Relaxed structures from a DFT study of the etch step (*N)2SiF2 + HF(g) + NH3(g) → (*N)SiF3 + *NH + NH3(g) (HF breaking the Si-N back bond, with NH3 as the proton's relay; once the site has reacted with 1 HF) on amorphous Si3N4 with 4.3 F and 4.3 NH per nm²

They can include metastable forms, forms that only their symmetry keeps from distorting, and reference structures, such as a clean host or a free molecule. Many lattices were held, and may come from another functional. Learned potentials proposed many of the starting structures, and made any amorphous part.

A slab (7 F, 20 H, 41 N and 31 Si atoms), relaxed in r2SCAN+rVV10 with the first 39 atoms held:
99
Lattice="10.7284 0 0 0.5929 10.8538 0 0 0 25" pbc="T T F"
H 2.188 4.547 6
H 5.754 2.33 6.18
H 10.494 4.261 6.169
H 3.997 7.335 6.398
H 6.981 8.052 6.418
H 3.483 2.948 6.589
H 6.258 10.457 6.727
H 5.228 4.859 6.786
Si 1.007 4.577 6.898
H 1.956 8.568 7.009
H 10.335 1.802 7.179
N 3.734 6.919 7.282
Si 5.192 1.868 7.478
N 3.711 2.662 7.536
N 8.811 6.255 7.483
H 2.967 10.382 7.474
N 5.474 0.144 7.553
H 8.732 0.884 7.606
H 11.187 8.916 7.608
N 0.959 6.191 7.706
Si 7.428 7.49 7.714
N 8.138 0.096 7.828
Si 4.791 5.75 7.882
Si 2.231 7.385 7.867
N 10.335 8.554 8.019
N 1.193 3.546 8.275
Si 10.277 6.88 8.401
N 3.258 10.443 8.433
Si 10.619 2.415 8.501
N 6.178 6.616 8.522
Si 6.697 0.455 8.707
N 6.376 2.136 8.839
Si 2.889 3.427 8.774
Si 9.291 9.658 8.783
Si 8.696 4.95 8.914
N 7.897 8.588 8.904
N 9.094 3.269 8.985
N 3.942 4.813 9.137
N 2.371 7.853 9.543
Si 2.265 0.791 9.643
N 0.541 1.162 9.607
Si 3.484 9.261 9.643
Si 7.465 3.049 9.803
N 9.789 5.974 9.788
N 7.269 4.746 9.86
N 3.099 2.251 9.991
N 4.988 8.638 10.007
Si 6.654 8.911 10.044
Si 6.437 6.198 10.202
N 9.667 10.449 10.317
N 7.113 10.533 10.343
Si 3.919 5.09 10.829
Si 10.499 0.294 10.923
N 3.41 10.553 10.863
N 7.109 7.557 11.047
Si 1.959 7.076 11.098
N 5.028 6.274 11.226
N 2.286 5.359 11.269
N 7.679 2.543 11.427
Si 10.017 5.81 11.453
Si 8.431 10.336 11.522
Si 3.629 2.443 11.636
Si 4.703 7.914 11.6
N 4.613 3.796 11.661
N 11.095 7.126 11.714
N 10.465 4.157 11.808
N 0.979 9.806 11.782
N 3.049 7.979 12.125
N 4.743 1.256 12.204
N 10.202 1.431 12.19
Si 9.3 2.882 12.203
Si 4.484 10.633 12.247
Si 1.399 4.275 12.337
N 8.959 8.889 12.432
Si 6.43 1.781 12.49
N 2.201 2.778 12.542
Si 7.922 7.531 12.517
Si 10.654 8.609 12.495
N 5.431 9.203 12.515
H 1.497 2.041 12.627
H 4.944 4.086 12.576
N 8.724 6.053 12.55
N 7.371 0.423 12.874
Si 2.194 9.307 12.915
H 10.135 0.968 13.093
H 8.72 5.474 13.381
H 5.561 9.048 13.511
N 3.28 10.495 13.53
F 6.258 2.77 13.726
F 8.909 3.158 13.726
F 1.342 5.013 13.757
F 7.035 7.546 13.85
H 7.945 10.784 13.756
N 0.917 8.723 13.933
H 1.027 7.965 14.595
Si 2.457 0.412 15.005
F 1.085 1.19 15.06
F 3.622 1.428 15.28
F 3.02 10.243 16.201

A slab (7 F, 20 H, 41 N and 31 Si atoms), relaxed in r2SCAN+rVV10 with the first 39 atoms held:
99
Lattice="10.7284 0 0 0.5929 10.8538 0 0 0 25" pbc="T T F"
H 2.188 4.547 6
H 5.754 2.33 6.18
H 10.494 4.261 6.169
H 3.997 7.335 6.398
H 6.981 8.052 6.418
H 3.483 2.948 6.589
H 6.258 10.457 6.727
H 5.228 4.859 6.786
Si 1.007 4.577 6.898
H 1.956 8.568 7.009
H 10.335 1.802 7.179
N 3.734 6.919 7.282
Si 5.192 1.868 7.478
N 3.711 2.662 7.536
N 8.811 6.255 7.483
H 2.967 10.382 7.474
N 5.474 0.144 7.553
H 8.732 0.884 7.606
H 11.187 8.916 7.608
N 0.959 6.191 7.706
Si 7.428 7.49 7.714
N 8.138 0.096 7.828
Si 4.791 5.75 7.882
Si 2.231 7.385 7.867
N 10.335 8.554 8.019
N 1.193 3.546 8.275
Si 10.277 6.88 8.401
N 3.258 10.443 8.433
Si 10.619 2.415 8.501
N 6.178 6.616 8.522
Si 6.697 0.455 8.707
N 6.376 2.136 8.839
Si 2.889 3.427 8.774
Si 9.291 9.658 8.783
Si 8.696 4.95 8.914
N 7.897 8.588 8.904
N 9.094 3.269 8.985
N 3.942 4.813 9.137
N 2.371 7.853 9.543
N 0.533 1.144 9.591
Si 3.49 9.257 9.637
Si 2.251 0.789 9.65
Si 7.465 3.05 9.803
N 9.791 5.973 9.787
N 7.271 4.746 9.86
N 3.055 2.273 10.019
N 4.993 8.631 10.001
Si 6.659 8.913 10.051
Si 6.444 6.198 10.201
N 9.67 10.432 10.318
N 7.119 10.537 10.348
Si 3.941 5.078 10.827
Si 10.494 0.285 10.922
N 3.417 10.55 10.859
N 7.122 7.552 11.044
Si 1.972 7.065 11.098
N 5.038 6.27 11.23
N 2.303 5.341 11.278
N 7.682 2.533 11.425
Si 10.028 5.803 11.449
Si 8.442 10.328 11.534
Si 3.657 2.451 11.632
N 4.697 3.773 11.592
Si 4.709 7.909 11.596
N 11.11 7.117 11.716
N 10.476 4.147 11.791
N 1 9.808 11.785
N 3.058 7.97 12.127
N 4.739 1.256 12.225
N 10.119 1.396 12.175
Si 9.294 2.871 12.197
Si 4.497 10.622 12.225
Si 1.399 4.25 12.324
N 8.977 8.879 12.434
Si 6.436 1.765 12.489
H 5.035 4.072 12.503
N 8.736 6.042 12.547
Si 7.938 7.523 12.514
Si 10.67 8.606 12.493
N 5.455 9.202 12.486
N 2.258 2.785 12.582
N 7.325 0.386 12.877
Si 2.204 9.301 12.923
H 10.623 1.184 13.029
H 8.731 5.462 13.377
H 5.659 9.071 13.472
N 3.313 10.462 13.541
H 2.316 2.569 13.574
F 6.268 2.754 13.73
F 8.923 3.191 13.719
F 1.332 4.926 13.78
F 7.046 7.54 13.844
H 8.031 10.836 13.795
N 0.927 8.712 13.932
H 1.032 7.956 14.597
Si 3.011 0.073 15.119
F 2.607 1.581 15.376
F 5.151 10.837 15.432
F 2.839 10.059 16.177

A slab (7 F, 20 H, 41 N and 31 Si atoms), relaxed in r2SCAN+rVV10 with the first 39 atoms held:
99
Lattice="10.7284 0 0 0.5929 10.8538 0 0 0 25" pbc="T T F"
H 2.188 4.547 6
H 5.754 2.33 6.18
H 10.494 4.261 6.169
H 3.997 7.335 6.398
H 6.981 8.052 6.418
H 3.483 2.948 6.589
H 6.258 10.457 6.727
H 5.228 4.859 6.786
Si 1.007 4.577 6.898
H 1.956 8.568 7.009
H 10.335 1.802 7.179
N 3.734 6.919 7.282
Si 5.192 1.868 7.478
N 3.711 2.662 7.536
N 8.811 6.255 7.483
H 2.967 10.382 7.474
N 5.474 0.144 7.553
H 8.732 0.884 7.606
H 11.187 8.916 7.608
N 0.959 6.191 7.706
Si 7.428 7.49 7.714
N 8.138 0.096 7.828
Si 4.791 5.75 7.882
Si 2.231 7.385 7.867
N 10.335 8.554 8.019
N 1.193 3.546 8.275
Si 10.277 6.88 8.401
N 3.258 10.443 8.433
Si 10.619 2.415 8.501
N 6.178 6.616 8.522
Si 6.697 0.455 8.707
N 6.376 2.136 8.839
Si 2.889 3.427 8.774
Si 9.291 9.658 8.783
Si 8.696 4.95 8.914
N 7.897 8.588 8.904
N 9.094 3.269 8.985
N 3.942 4.813 9.137
N 2.371 7.853 9.543
N 0.528 1.14 9.588
Si 3.493 9.26 9.641
Si 2.246 0.787 9.66
Si 7.47 3.048 9.802
N 9.794 5.967 9.782
N 7.271 4.744 9.859
N 4.995 8.631 10.004
N 3.013 2.296 10.062
Si 6.66 8.91 10.054
Si 6.448 6.199 10.199
N 9.673 10.43 10.316
N 7.124 10.533 10.348
Si 3.957 5.085 10.822
Si 10.505 0.27 10.924
N 3.417 10.549 10.86
N 7.135 7.545 11.037
Si 1.978 7.067 11.093
N 5.045 6.279 11.231
N 2.321 5.343 11.275
N 7.707 2.523 11.417
Si 10.037 5.785 11.438
Si 8.448 10.312 11.528
Si 3.693 2.469 11.648
N 4.738 3.781 11.566
Si 4.703 7.916 11.602
N 11.114 7.096 11.707
N 10.507 4.119 11.759
N 0.989 9.777 11.771
N 3.055 7.962 12.125
N 4.766 1.252 12.192
N 10.193 1.399 12.177
Si 9.326 2.851 12.189
Si 1.413 4.283 12.319
Si 4.484 10.631 12.251
N 8.978 8.862 12.432
Si 6.459 1.757 12.475
H 5.103 4.089 12.464
N 8.745 6.017 12.537
Si 7.945 7.502 12.507
Si 10.67 8.582 12.487
N 5.46 9.204 12.493
N 2.404 2.917 12.77
N 7.367 0.389 12.874
Si 2.196 9.303 12.922
H 10.462 1.065 13.096
H 8.736 5.439 13.368
H 5.63 9.053 13.483
N 3.261 10.506 13.481
F 6.285 2.755 13.709
F 8.948 3.179 13.706
F 1.227 5.021 13.741
F 7.054 7.51 13.838
H 8.04 10.817 13.784
N 0.923 8.684 13.927
Si 2.641 2.827 14.46
H 3.481 10.566 14.465
H 1.04 7.901 14.558
F 3.659 1.708 14.913
F 3.28 4.131 15.074
F 1.281 2.527 15.19
